Relaxed structures from a DFT study of N on O's site next to a vacancy of O in ZnO (P63mc)

They can include metastable forms and reference structures, such as a clean host or a free molecule. Learned potentials proposed many of the starting structures, and made any amorphous part.

A periodic cell (NO148Zn150, charge +2, net moment 1 μB), relaxed in DD-r2SCAN (23.1% exact exchange):
299
Lattice="16.1289 0 0 -8.0644 13.968 0 0 0 15.5288" pbc="T T T"
Zn -0.035 1.883 0.035
Zn 6.464 1.859 -0.001
Zn 9.666 1.866 0.001
Zn 11.259 4.674 0.007
Zn 0.004 7.443 -0.001
Zn 3.226 7.448 0.001
Zn -3.235 7.457 0.001
Zn -4.83 10.233 -0.001
Zn 4.84 10.244 0.001
Zn 3.233 13.036 -0.001
Zn 3.275 1.828 0.082
Zn 12.847 1.897 0.075
Zn -1.671 4.687 0.075
Zn 1.632 4.651 0.067
Zn -6.397 13.013 0.082
Zn 6.466 13.022 0.067
O 3.215 1.85 2.016
O -0.027 1.878 2.005
O 6.443 1.859 1.963
O 9.673 1.864 1.965
O 12.892 1.869 2.02
O 1.602 4.647 2.012
O 4.825 4.649 1.961
O -1.624 4.662 2.02
O 8.054 4.657 1.96
O 11.28 4.662 1.972
O -0.001 7.445 1.964
O 3.22 7.446 1.964
O -3.229 7.452 1.965
O 6.445 7.453 1.958
O 9.671 7.457 1.96
O -1.61 10.24 1.959
O 1.616 10.241 1.961
O 4.839 10.249 1.964
O -4.84 10.252 1.963
O 8.064 10.258 1.961
O -3.222 13.034 1.961
O 0.004 13.036 1.959
O 3.229 13.04 1.964
O -6.446 13.051 2.017
O 6.454 13.05 2.013
Zn 1.583 0.948 2.641
Zn 4.853 0.916 2.609
Zn 8.061 0.928 2.583
Zn 11.268 0.923 2.607
Zn 14.503 0.941 2.649
Zn -0.016 3.731 2.649
Zn 3.23 3.728 2.617
Zn 6.447 3.724 2.582
Zn 9.664 3.728 2.587
Zn 12.877 3.74 2.624
Zn -1.618 6.541 2.607
Zn 1.61 6.529 2.601
Zn 4.838 6.517 2.581
Zn 8.059 6.521 2.577
Zn 11.281 6.528 2.587
Zn -3.225 9.316 2.583
Zn 0.004 9.312 2.582
Zn 3.227 9.311 2.584
Zn 6.452 9.313 2.581
Zn 9.675 9.316 2.582
Zn -4.819 12.1 2.609
Zn -1.603 12.1 2.581
Zn 1.614 12.102 2.583
Zn 4.828 12.102 2.601
Zn 8.064 12.1 2.617
O 6.448 3.724 4.549
O 4.837 6.518 4.548
O 8.061 6.52 4.546
O 6.451 9.313 4.549
O 9.676 9.315 4.549
O -1.609 12.103 4.548
O 1.597 0.94 4.616
O 4.842 0.925 4.569
O 8.063 0.928 4.551
O 11.281 0.927 4.571
O 14.517 0.939 4.623
O -0.006 3.72 4.623
O 3.228 3.726 4.577
O 9.671 3.725 4.554
O 12.891 3.732 4.585
O -1.614 6.529 4.571
O 1.611 6.524 4.566
O 11.287 6.523 4.554
O -3.224 9.315 4.551
O 0.002 9.311 4.551
O 3.227 9.311 4.552
O -4.832 12.105 4.569
O 1.615 12.104 4.551
O 4.833 12.104 4.566
O 8.064 12.103 4.577
Zn 3.241 1.865 5.176
Zn 6.459 1.866 5.172
Zn 9.666 1.866 5.175
Zn 12.877 1.87 5.183
Zn -1.633 4.674 5.183
Zn 1.623 4.67 5.179
Zn 4.849 4.664 5.176
Zn 8.059 4.661 5.166
Zn 11.269 4.668 5.18
Zn -3.235 7.457 5.175
Zn 0.001 7.459 5.184
Zn 3.231 7.453 5.173
Zn 6.45 7.45 5.165
Zn 9.67 7.452 5.166
Zn -4.839 10.234 5.172
Zn -1.609 10.242 5.168
Zn 1.614 10.243 5.168
Zn 4.838 10.236 5.173
Zn 8.063 10.23 5.176
Zn -6.447 13.021 5.175
Zn -3.212 13.029 5.179
Zn 0.003 13.034 5.168
Zn 3.218 13.031 5.184
Zn 6.444 13.02 5.179
Zn -0.008 1.867 5.252
O 6.461 1.867 7.141
O 9.672 1.867 7.145
O 4.846 4.66 7.144
O 8.062 4.66 7.136
O 11.279 4.662 7.149
O 6.452 7.449 7.136
O 9.673 7.45 7.136
O -3.233 7.452 7.145
O 3.232 7.45 7.145
O -4.839 10.232 7.141
O -1.609 10.241 7.139
O 1.614 10.242 7.141
O 4.841 10.237 7.145
O 8.064 10.234 7.144
O -3.217 13.032 7.148
O 0.004 13.034 7.139
O 3.25 1.869 7.152
O 12.879 1.872 7.159
O -1.634 4.672 7.159
O 1.629 4.671 7.155
O 0.001 7.449 7.155
O -6.445 13.012 7.152
O 3.227 13.036 7.155
O 6.447 13.015 7.155
O -0.003 1.864 7.281
Zn 1.679 0.893 7.703
Zn 14.445 0.893 7.715
Zn -0.002 3.805 7.715
Zn 4.868 0.923 7.752
Zn 8.065 0.925 7.752
Zn 11.264 0.926 7.765
Zn 3.244 3.736 7.755
Zn 6.458 3.728 7.757
Zn 9.667 3.729 7.756
Zn 12.881 3.737 7.763
Zn -1.622 6.543 7.765
Zn 1.622 6.54 7.766
Zn 4.846 6.522 7.758
Zn 8.062 6.519 7.752
Zn 11.281 6.525 7.756
Zn -3.22 9.314 7.752
Zn 0.003 9.316 7.76
Zn 3.225 9.312 7.753
Zn 6.452 9.303 7.758
Zn 9.677 9.305 7.757
Zn -4.817 12.084 7.752
Zn -1.601 12.099 7.758
Zn 1.61 12.1 7.76
Zn 4.824 12.087 7.766
Zn 8.063 12.084 7.755
O 1.636 0.918 9.728
O 4.855 0.92 9.725
O 8.069 0.924 9.724
O 11.287 0.929 9.742
O 14.495 0.92 9.742
O -0.001 3.748 9.742
O 3.226 3.726 9.732
O 6.45 3.725 9.73
O 9.675 3.728 9.729
O 12.901 3.726 9.742
O -1.613 6.522 9.742
O 1.616 6.518 9.743
O 4.842 6.514 9.731
O 8.063 6.519 9.724
O 11.286 6.519 9.729
O -3.218 9.312 9.724
O 0.006 9.307 9.734
O 3.227 9.311 9.726
O 6.457 9.311 9.731
O 9.676 9.313 9.73
O -4.821 12.096 9.725
O -1.602 12.099 9.731
O 1.62 12.102 9.734
O 4.84 12.103 9.743
O 8.063 12.105 9.732
Zn 0.002 1.861 9.792
Zn 3.261 1.866 10.305
Zn 6.467 1.865 10.331
Zn 9.667 1.869 10.333
Zn 12.879 1.873 10.338
Zn -1.634 4.671 10.338
Zn 1.633 4.667 10.339
Zn 4.847 4.659 10.348
Zn 8.062 4.661 10.34
Zn 11.277 4.663 10.346
Zn 6.455 7.447 10.343
Zn 9.671 7.449 10.34
Zn -3.237 7.455 10.333
Zn 0.002 7.454 10.347
Zn 3.238 7.454 10.334
Zn -4.833 10.228 10.331
Zn -1.607 10.238 10.342
Zn 1.617 10.241 10.343
Zn 4.84 10.23 10.334
Zn 8.066 10.234 10.348
Zn -6.438 13.004 10.306
Zn -3.209 13.027 10.339
Zn 0.007 13.034 10.342
Zn 3.223 13.032 10.347
Zn 6.452 13.013 10.339
O 3.263 1.858 12.28
O 6.472 1.872 12.306
O 9.663 1.879 12.307
O 12.889 1.878 12.323
O 1.629 4.645 12.326
O 4.827 4.646 12.326
O -1.634 4.66 12.323
O 8.059 4.663 12.313
O 11.287 4.658 12.321
O 0.004 7.425 12.328
O 6.453 7.449 12.316
O -3.248 7.454 12.307
O 3.246 7.451 12.309
O 9.668 7.451 12.313
O -4.838 10.22 12.306
O -1.606 10.233 12.315
O 1.622 10.238 12.317
O 4.848 10.224 12.309
O 8.067 10.258 12.326
O -6.429 13.007 12.28
O -3.221 13.034 12.319
O 0.012 13.035 12.315
O 3.249 13.045 12.328
O 6.469 13.028 12.326
Zn 4.911 0.924 12.928
Zn 8.068 0.926 12.933
Zn 11.221 0.936 12.938
Zn 6.458 3.731 12.933
Zn 9.664 3.738 12.936
Zn 4.853 6.513 12.936
Zn 8.062 6.519 12.935
Zn 11.272 6.523 12.936
Zn -1.652 6.576 12.938
Zn 1.654 6.565 12.939
Zn -3.22 9.311 12.933
Zn 0.009 9.309 12.932
Zn 3.231 9.309 12.935
Zn 6.463 9.302 12.936
Zn 9.675 9.303 12.933
Zn -4.796 12.047 12.928
Zn 4.819 12.046 12.939
Zn -1.594 12.094 12.928
Zn 1.62 12.099 12.932
Zn 3.246 3.707 12.961
Zn 12.873 3.742 12.972
Zn 8.09 12.097 12.961
Zn 1.972 0.724 13.052
Zn 14.132 0.715 13.114
Zn -0.005 4.166 13.114
O 4.839 0.921 14.897
O 8.066 0.925 14.9
O 11.293 0.937 14.902
N 1.534 0.975 14.861
O 3.196 3.66 14.93
O 6.438 3.717 14.903
O 9.666 3.725 14.904
O 12.889 3.733 14.931
O -1.617 6.513 14.902
O 1.614 6.486 14.904
O 4.83 6.503 14.906
O 8.057 6.522 14.904
O 11.284 6.527 14.904
O -3.22 9.314 14.9
O 0.011 9.298 14.9
O 3.234 9.307 14.903
O 6.461 9.327 14.906
O 9.677 9.327 14.903
O -4.83 12.109 14.898
O -1.598 12.097 14.897
O 1.63 12.102 14.9
O 4.868 12.121 14.904
O 8.106 12.163 14.93
O 14.469 0.945 14.955
O -0.035 3.759 14.955
Zn 4.831 4.644 15.526
Zn 8.051 4.66 15.522
Zn 6.444 7.454 15.52
Zn 9.667 7.459 15.522
Zn -1.599 10.234 15.521
Zn 1.619 10.24 15.523
Zn 8.071 10.255 15.526
Zn -3.198 13.02 15.525
Zn 0.014 13.029 15.522

A periodic cell (NO148Zn150, charge +1), relaxed in DD-r2SCAN (23.1% exact exchange):
299
Lattice="16.1289 0 0 -8.0644 13.968 0 0 0 15.5288" pbc="T T T"
Zn 0.027 1.847 0.007
Zn 3.169 1.847 0.014
Zn 9.665 1.865 0.004
Zn 4.853 4.661 0.002
Zn 11.269 4.668 0.011
Zn -0.001 7.448 -0.001
Zn -3.234 7.458 0.004
Zn 8.067 10.228 0.002
Zn 3.226 13.038 -0.001
Zn -6.467 13.094 0.013
Zn 12.857 1.891 0.077
Zn 1.643 4.648 0.056
Zn -1.661 4.681 0.077
Zn 6.473 13.015 0.056
O -0.032 1.88 2.005
O 3.231 1.872 2.007
O 6.457 1.865 1.967
O 9.677 1.863 1.97
O 12.889 1.867 2.025
O -1.624 4.665 2.025
O 1.605 4.658 2.009
O 4.843 4.663 1.971
O 8.066 4.657 1.966
O 11.285 4.659 1.977
O -3.227 7.449 1.969
O 9.676 7.448 1.966
O -0.002 7.451 1.966
O 3.222 7.45 1.965
O 6.45 7.45 1.965
O -4.838 10.237 1.967
O -1.612 10.241 1.96
O 1.613 10.243 1.963
O 4.836 10.246 1.965
O 8.06 10.235 1.971
O -6.458 13.027 2.007
O -3.224 13.036 1.955
O 0.002 13.036 1.96
O 3.223 13.038 1.966
O 6.445 13.042 2.009
Zn 1.6 0.939 2.575
Zn 4.843 0.928 2.573
Zn 8.062 0.928 2.582
Zn 11.27 0.921 2.607
Zn 14.512 0.937 2.63
Zn -0.007 3.725 2.63
Zn 3.238 3.729 2.595
Zn 6.453 3.726 2.582
Zn 9.67 3.725 2.59
Zn 12.884 3.735 2.624
Zn -1.614 6.54 2.607
Zn 1.611 6.532 2.596
Zn 4.838 6.524 2.584
Zn 8.062 6.519 2.582
Zn 11.287 6.524 2.59
Zn -3.224 9.316 2.582
Zn -0.001 9.316 2.582
Zn 3.224 9.313 2.583
Zn 6.447 9.309 2.584
Zn 9.677 9.31 2.582
Zn -4.834 12.103 2.573
Zn -1.614 12.106 2.572
Zn 1.609 12.104 2.582
Zn 4.826 12.101 2.596
Zn 8.066 12.092 2.594
O 4.848 0.926 4.549
O -4.83 12.099 4.549
O -1.607 12.102 4.544
O 1.6 0.938 4.579
O 8.067 0.928 4.552
O 11.281 0.925 4.574
O 14.515 0.935 4.613
O -0.004 3.723 4.613
O 3.232 3.735 4.566
O 6.455 3.726 4.552
O 9.676 3.724 4.56
O 12.893 3.73 4.588
O -1.613 6.529 4.574
O 1.611 6.53 4.564
O 4.838 6.523 4.554
O 8.064 6.518 4.552
O 11.29 6.52 4.56
O -3.221 9.311 4.552
O 0.001 9.313 4.553
O 3.224 9.313 4.554
O 6.446 9.31 4.554
O 9.678 9.308 4.552
O 1.613 12.104 4.553
O 4.828 12.101 4.564
O 8.058 12.095 4.566
Zn 3.239 1.864 5.137
Zn -6.447 13.024 5.137
Zn 0.001 1.861 5.217
Zn 6.456 1.864 5.16
Zn 9.668 1.864 5.178
Zn 12.882 1.866 5.178
Zn -1.627 4.672 5.178
Zn 1.626 4.67 5.165
Zn 4.85 4.663 5.168
Zn 8.063 4.659 5.169
Zn 11.274 4.665 5.184
Zn 6.453 7.449 5.168
Zn 9.674 7.45 5.169
Zn -3.233 7.457 5.178
Zn 0.001 7.46 5.184
Zn 3.23 7.454 5.173
Zn -4.838 10.238 5.16
Zn -1.611 10.245 5.167
Zn 1.612 10.244 5.17
Zn 4.836 10.237 5.173
Zn 8.064 10.23 5.168
Zn -3.218 13.032 5.156
Zn -0.001 13.034 5.167
Zn 3.217 13.03 5.184
Zn 6.445 13.018 5.165
O 3.251 1.87 7.12
O 6.463 1.867 7.132
O 9.673 1.865 7.149
O 1.629 4.673 7.144
O 4.849 4.661 7.138
O 8.066 4.658 7.14
O 6.454 7.448 7.139
O 9.676 7.447 7.14
O -3.231 7.451 7.149
O 3.232 7.452 7.145
O -4.837 10.231 7.132
O -1.609 10.242 7.14
O 1.613 10.243 7.143
O 4.839 10.236 7.145
O 8.065 10.231 7.138
O -6.445 13.011 7.12
O -3.218 13.032 7.128
O 0.003 13.034 7.14
O 6.445 13.014 7.144
O 12.88 1.87 7.157
O -1.631 4.672 7.157
O 11.282 4.66 7.154
O 0.001 7.451 7.156
O 3.225 13.035 7.156
O -0.001 1.863 7.253
Zn 1.682 0.891 7.674
Zn 4.863 0.923 7.735
Zn 14.454 0.893 7.701
Zn 3.244 3.73 7.738
Zn 0.002 3.797 7.701
Zn -4.82 12.088 7.735
Zn 8.069 12.087 7.738
Zn 8.063 0.926 7.753
Zn 11.268 0.925 7.767
Zn 6.457 3.725 7.753
Zn 9.669 3.728 7.761
Zn 12.887 3.734 7.764
Zn -1.619 6.54 7.767
Zn 1.622 6.537 7.764
Zn 4.846 6.52 7.756
Zn 8.064 6.518 7.755
Zn 11.284 6.524 7.761
Zn -3.222 9.316 7.753
Zn 0.001 9.318 7.763
Zn 3.224 9.313 7.756
Zn 6.454 9.305 7.756
Zn 9.679 9.306 7.753
Zn -1.609 12.103 7.756
Zn 1.608 12.102 7.763
Zn 4.827 12.088 7.764
O 1.642 0.914 9.691
O 4.855 0.92 9.705
O 8.068 0.925 9.724
O 11.29 0.929 9.743
O 14.501 0.919 9.73
O 0.002 3.744 9.73
O 3.227 3.725 9.712
O 6.452 3.723 9.725
O 9.678 3.726 9.733
O 12.906 3.723 9.742
O -1.611 6.52 9.743
O 1.615 6.518 9.74
O 4.842 6.515 9.728
O 8.066 6.517 9.726
O 11.289 6.517 9.733
O -3.219 9.312 9.724
O 0.003 9.309 9.736
O 3.225 9.312 9.728
O 6.456 9.31 9.728
O 9.679 9.312 9.725
O -4.821 12.096 9.705
O -1.607 12.102 9.728
O 1.617 12.104 9.736
O 4.84 12.103 9.74
O 8.064 12.104 9.712
Zn 0.013 1.855 9.787
Zn 3.259 1.863 10.304
Zn 6.458 1.862 10.333
Zn 9.667 1.866 10.338
Zn 12.888 1.868 10.34
Zn -1.626 4.666 10.34
Zn 1.638 4.661 10.336
Zn 4.844 4.654 10.344
Zn 8.062 4.658 10.343
Zn 6.456 7.447 10.344
Zn -3.234 7.457 10.338
Zn 3.238 7.452 10.337
Zn 9.674 7.451 10.343
Zn -4.835 10.237 10.333
Zn -1.611 10.243 10.346
Zn 1.615 10.242 10.348
Zn 4.842 10.231 10.337
Zn 8.069 10.239 10.344
Zn -6.436 13.008 10.304
Zn -3.219 13.033 10.341
Zn 0.001 13.035 10.346
Zn 6.459 13.012 10.336
Zn 11.282 4.66 10.35
Zn 0.004 7.453 10.351
Zn 3.224 13.031 10.351
O 3.26 1.862 12.257
O 6.465 1.871 12.303
O 9.665 1.875 12.31
O 12.9 1.871 12.322
O 1.629 4.649 12.316
O 4.832 4.649 12.314
O -1.622 4.654 12.322
O 8.063 4.66 12.313
O 11.295 4.653 12.323
O 0.004 7.429 12.329
O 6.455 7.447 12.313
O 9.673 7.448 12.313
O -3.243 7.454 12.31
O 3.246 7.452 12.309
O -4.839 10.227 12.303
O -1.61 10.238 12.318
O 1.619 10.24 12.32
O 4.846 10.224 12.309
O 8.067 10.252 12.314
O -6.434 13.008 12.257
O -3.229 13.038 12.315
O 0.006 13.036 12.318
O 3.245 13.043 12.329
O 6.466 13.026 12.316
Zn 4.884 0.934 12.943
Zn 8.059 0.93 12.937
Zn 11.229 0.935 12.942
Zn 6.454 3.729 12.934
Zn 9.668 3.735 12.938
Zn 4.853 6.51 12.938
Zn 8.064 6.519 12.937
Zn 11.276 6.521 12.938
Zn -1.647 6.569 12.942
Zn 1.654 6.559 12.942
Zn -3.227 9.317 12.937
Zn 0.003 9.312 12.936
Zn 3.23 9.309 12.939
Zn 6.466 9.303 12.938
Zn 9.674 9.307 12.934
Zn 4.824 12.049 12.942
Zn -4.818 12.065 12.943
Zn -1.611 12.104 12.935
Zn 1.614 12.103 12.936
Zn 3.248 3.696 12.967
Zn 12.885 3.735 12.975
Zn 8.1 12.101 12.967
Zn 1.939 0.743 13.096
Zn 14.156 0.713 13.123
Zn 0.008 4.146 13.123
O 4.847 0.947 14.903
O 8.066 0.932 14.903
O 11.29 0.938 14.905
N 1.577 0.951 14.902
O 3.239 3.748 14.92
O 6.458 3.728 14.901
O 9.677 3.724 14.906
O 12.892 3.731 14.933
O -1.619 6.515 14.905
O 1.609 6.502 14.905
O 4.839 6.523 14.904
O 8.064 6.518 14.905
O 11.29 6.519 14.906
O -3.226 9.31 14.903
O 0 9.307 14.904
O 3.226 9.312 14.905
O 6.447 9.309 14.904
O 9.677 9.304 14.901
O -4.849 12.09 14.903
O -1.619 12.109 14.901
O 1.617 12.108 14.904
O 4.851 12.117 14.905
O 8.051 12.083 14.92
O 14.457 0.939 14.963
O -0.037 3.772 14.963
Zn 6.45 1.867 15.527
Zn 8.063 4.658 15.526
Zn 3.227 7.448 15.527
Zn 6.452 7.449 15.525
Zn 9.674 7.449 15.526
Zn -4.844 10.242 15.527
Zn -1.615 10.248 15.52
Zn 1.611 10.244 15.523
Zn 4.841 10.242 15.527
Zn -3.246 13.048 15.511
Zn -0.006 13.036 15.52

A periodic cell (NO148Zn150, charge -1), relaxed in DD-r2SCAN (23.1% exact exchange):
299
Lattice="16.1289 0 0 -8.0644 13.968 0 0 0 15.5288" pbc="T T T"
Zn -0.006 7.445 -0.001
Zn -1.62 10.242 -0.001
Zn 1.61 10.243 0
Zn 4.842 10.245 0
Zn 3.229 13.04 0
O 0.012 1.853 1.912
O 3.211 1.855 1.897
O -6.455 13.054 1.912
O 6.458 1.866 1.961
O 9.682 1.863 1.968
O 12.906 1.863 1.965
O -1.613 4.653 1.956
O 1.605 4.664 1.961
O 4.845 4.661 1.961
O 8.07 4.66 1.963
O 11.292 4.657 1.967
O -3.225 7.451 1.965
O -0.003 7.452 1.97
O 3.224 7.453 1.97
O 6.454 7.455 1.968
O 9.679 7.452 1.967
O -4.842 10.246 1.956
O -1.613 10.241 1.97
O 1.611 10.243 1.972
O 4.837 10.244 1.972
O 8.066 10.247 1.965
O -3.224 13.027 1.961
O 0.001 13.035 1.97
O 3.225 13.036 1.972
O 6.446 13.035 1.965
Zn 4.824 0.939 2.527
Zn 0.001 3.705 2.547
Zn 3.224 3.709 2.527
Zn -4.856 12.118 2.547
Zn 1.618 0.935 2.566
Zn 8.063 0.933 2.576
Zn 11.296 0.933 2.582
Zn 14.534 0.938 2.553
Zn 6.453 3.726 2.572
Zn 9.678 3.726 2.582
Zn 12.907 3.725 2.579
Zn -1.614 6.511 2.577
Zn 1.611 6.516 2.581
Zn 4.839 6.517 2.577
Zn 8.065 6.52 2.582
Zn 11.291 6.52 2.582
Zn -3.233 9.316 2.577
Zn -0.003 9.311 2.588
Zn 3.225 9.312 2.588
Zn 6.455 9.317 2.582
Zn 9.678 9.316 2.579
Zn -1.616 12.107 2.581
Zn 1.612 12.106 2.588
Zn 4.84 12.107 2.587
Zn 8.079 12.119 2.553
O 1.61 0.93 4.531
O 4.837 0.932 4.511
O 8.066 0.93 4.55
O 14.517 0.932 4.532
O -0.003 3.721 4.526
O 3.225 3.725 4.511
O 6.453 3.727 4.545
O -4.844 12.106 4.526
O 8.065 12.107 4.532
O 11.29 0.932 4.556
O 9.677 3.726 4.556
O 12.903 3.725 4.553
O -1.615 6.517 4.552
O 1.611 6.52 4.553
O 4.838 6.522 4.55
O 8.065 6.519 4.556
O 11.289 6.519 4.556
O -3.229 9.312 4.552
O -0.002 9.312 4.561
O 3.224 9.313 4.56
O 6.452 9.313 4.556
O 9.677 9.313 4.553
O -1.613 12.104 4.553
O 1.612 12.105 4.56
O 4.837 12.106 4.559
Zn 3.229 1.865 5.134
Zn 1.614 4.647 5.146
Zn -3.234 13.044 5.146
Zn 0 1.864 5.154
Zn 6.442 1.86 5.151
Zn 9.675 1.862 5.172
Zn 12.909 1.86 5.166
Zn -1.606 4.651 5.166
Zn 4.831 4.651 5.151
Zn 8.06 4.655 5.173
Zn 11.291 4.655 5.173
Zn -0.002 7.446 5.173
Zn 3.225 7.446 5.172
Zn 6.45 7.449 5.172
Zn -3.225 7.451 5.172
Zn 9.676 7.452 5.173
Zn -1.617 10.245 5.173
Zn 1.611 10.243 5.177
Zn 4.839 10.243 5.175
Zn -4.84 10.253 5.166
Zn 8.065 10.251 5.166
Zn -6.451 13.037 5.154
Zn -0.004 13.039 5.172
Zn 3.225 13.038 5.175
Zn 6.457 13.041 5.159
O -0.005 1.865 7.12
O 3.224 1.862 7.095
O 6.447 1.862 7.121
O 9.674 1.862 7.144
O 12.904 1.861 7.139
O -1.61 4.654 7.139
O 1.609 4.652 7.118
O 4.836 4.654 7.121
O 8.06 4.655 7.144
O 11.29 4.655 7.146
O -0.002 7.448 7.145
O 3.224 7.447 7.143
O 6.449 7.449 7.144
O -3.226 7.45 7.145
O 9.676 7.451 7.146
O -4.84 10.248 7.139
O -1.616 10.244 7.145
O 1.611 10.243 7.148
O 4.837 10.243 7.146
O 8.063 10.246 7.139
O -6.453 13.033 7.119
O -3.233 13.037 7.118
O -0.004 13.038 7.143
O 3.224 13.037 7.146
O 6.452 13.038 7.133
Zn 1.618 0.935 7.735
Zn 4.825 0.936 7.749
Zn 3.222 3.712 7.749
Zn 8.052 0.936 7.76
Zn 11.289 0.934 7.761
Zn 14.523 0.933 7.761
Zn 0.007 3.719 7.763
Zn 6.44 3.719 7.759
Zn 9.673 3.724 7.763
Zn 12.907 3.723 7.761
Zn -1.613 6.514 7.763
Zn 1.612 6.505 7.758
Zn 4.835 6.507 7.76
Zn 8.061 6.517 7.763
Zn 11.289 6.519 7.763
Zn -3.231 9.315 7.763
Zn -0.004 9.311 7.763
Zn 3.224 9.308 7.763
Zn 6.452 9.312 7.761
Zn 9.677 9.318 7.761
Zn -4.841 12.116 7.763
Zn -1.626 12.113 7.758
Zn 1.608 12.108 7.763
Zn 4.842 12.108 7.759
Zn 8.069 12.113 7.761
O 1.599 0.924 9.68
O 4.831 0.931 9.698
O 8.057 0.934 9.73
O 11.288 0.933 9.732
O 14.517 0.932 9.73
O 0.003 3.716 9.732
O 3.221 3.719 9.698
O 6.444 3.721 9.728
O 9.674 3.725 9.734
O 12.904 3.725 9.733
O -1.616 6.514 9.735
O 1.61 6.511 9.728
O 4.836 6.512 9.73
O 8.062 6.517 9.734
O 11.289 6.519 9.734
O -3.232 9.313 9.735
O -0.005 9.31 9.734
O 3.223 9.31 9.734
O 6.451 9.31 9.733
O 9.677 9.314 9.733
O -4.846 12.114 9.732
O -1.621 12.108 9.728
O 1.609 12.106 9.734
O 4.837 12.106 9.731
O 8.065 12.108 9.73
Zn 11.289 4.654 10.35
Zn 3.223 7.44 10.349
Zn 9.674 7.451 10.35
Zn 4.838 10.242 10.349
Zn -0.01 13.04 10.349
Zn 3.223 13.038 10.349
Zn 0.024 1.848 10.365
Zn 6.422 1.853 10.359
Zn 9.668 1.86 10.352
Zn 12.908 1.86 10.351
Zn -1.603 4.647 10.355
Zn 1.628 4.637 10.362
Zn 4.815 4.636 10.359
Zn 8.051 4.649 10.351
Zn 0.002 7.443 10.35
Zn 6.444 7.444 10.352
Zn -3.225 7.451 10.354
Zn -1.619 10.25 10.35
Zn 1.609 10.242 10.35
Zn 8.064 10.25 10.351
Zn -4.842 10.258 10.355
Zn 6.454 13.039 10.35
Zn -6.453 13.066 10.365
Zn -3.235 13.061 10.362
Zn 3.202 1.849 10.455
O -0.022 1.836 12.331
O 6.472 1.85 12.325
O 9.682 1.86 12.323
O 12.898 1.858 12.322
O -1.604 4.647 12.327
O 1.6 4.687 12.325
O 4.838 4.681 12.325
O 8.06 4.654 12.322
O 11.291 4.655 12.321
O -3.225 7.451 12.327
O -0.006 7.455 12.321
O 3.224 7.46 12.321
O 6.451 7.456 12.323
O 9.676 7.451 12.321
O -1.612 10.236 12.321
O 1.611 10.243 12.323
O 4.836 10.242 12.321
O 8.058 10.242 12.322
O -4.843 10.257 12.327
O -6.486 13.033 12.331
O -3.206 13.012 12.325
O 0.007 13.031 12.321
O 3.223 13.036 12.321
O 6.436 13.029 12.321
N 3.183 1.838 12.379
Zn 8.064 0.927 12.942
Zn 11.29 0.93 12.943
Zn 14.509 0.922 12.947
Zn 4.783 0.956 12.928
Zn 0.025 3.7 12.932
Zn 3.219 3.665 12.928
Zn 6.428 3.712 12.926
Zn 9.672 3.724 12.935
Zn 12.907 3.722 12.934
Zn -1.61 6.509 12.939
Zn 1.612 6.524 12.94
Zn 4.834 6.521 12.942
Zn 8.06 6.515 12.935
Zn 11.289 6.518 12.937
Zn -3.233 9.32 12.939
Zn -0.003 9.311 12.94
Zn 3.224 9.314 12.941
Zn 6.45 9.313 12.943
Zn 9.676 9.318 12.934
Zn -4.848 12.141 12.932
Zn -1.609 12.103 12.94
Zn 1.613 12.104 12.941
Zn 4.831 12.102 12.94
Zn 8.052 12.105 12.947
Zn 1.633 0.944 13.02
O 4.815 0.929 14.947
O 8.066 0.933 14.917
O 11.309 0.935 14.916
O 14.567 0.939 14.919
O 0.022 3.651 14.911
O 3.211 3.706 14.947
O 6.454 3.727 14.903
O 9.682 3.726 14.908
O 12.907 3.722 14.905
O -1.612 6.499 14.913
O 1.607 6.519 14.915
O 4.84 6.52 14.917
O 8.067 6.523 14.908
O 11.291 6.52 14.909
O -3.243 9.324 14.913
O -0.004 9.311 14.913
O 3.227 9.314 14.914
O 6.463 9.328 14.916
O 9.676 9.319 14.905
O -1.616 12.102 14.915
O 1.614 12.107 14.914
O 4.844 12.109 14.913
O 8.096 12.147 14.919
O -4.893 12.163 14.911
Zn 0.195 1.734 15.446
Zn 3.091 1.786 15.406
Zn -6.466 13.271 15.445
Zn 6.428 1.861 15.511
Zn 9.684 1.862 15.523
Zn 12.943 1.86 15.521
Zn -1.582 4.615 15.51
Zn 1.607 4.645 15.513
Zn 4.825 4.637 15.511
Zn 8.062 4.656 15.517
Zn 11.298 4.655 15.522
Zn 3.224 7.445 15.526
Zn -3.223 7.452 15.52
Zn 6.454 7.457 15.523
Zn 9.679 7.458 15.523
Zn -4.859 10.292 15.51
Zn 8.081 10.28 15.521
Zn -3.239 13.038 15.513
Zn -0.005 13.039 15.526
Zn 6.462 13.044 15.522
